Relaxed surfaces of HfTi3N4 (I4/mmm)

Miller indices refer to the conventional cell with roughly a = 4.3 Å, c = 8.6 Å. A slab's termination, or an adsorbate's site, needn't be the most stable one. Unless it was free, the lattice is the bulk crystal's, which may come from another functional.

A (001) slab (3 Hf, 12 N and 9 Ti atoms), relaxed in r2SCAN with the first 8 atoms held:
24
Lattice="4.329 0 0 0 4.329 0 0 0 25.805" pbc="T T F"
Ti 0 0 11.811
N 2.165 0 11.811
N 0 2.165 11.811
Hf 2.165 2.165 11.811
N 0 0 13.938
Ti 2.165 0 13.966
Ti 0 2.165 13.966
N 2.165 2.165 13.994
N 2.165 0 7.449
N 0 2.165 7.449
Hf 0 0 7.557
Ti 2.165 2.165 7.675
N 0 0 9.632
N 2.165 2.165 9.637
Ti 2.165 0 9.684
Ti 0 2.165 9.684
Hf 0 0 16.098
N 2.165 0 16.126
N 0 2.165 16.126
Ti 2.165 2.165 16.1
Ti 2.165 0 18.145
Ti 0 2.165 18.145
N 0 0 18.325
N 2.165 2.165 18.296
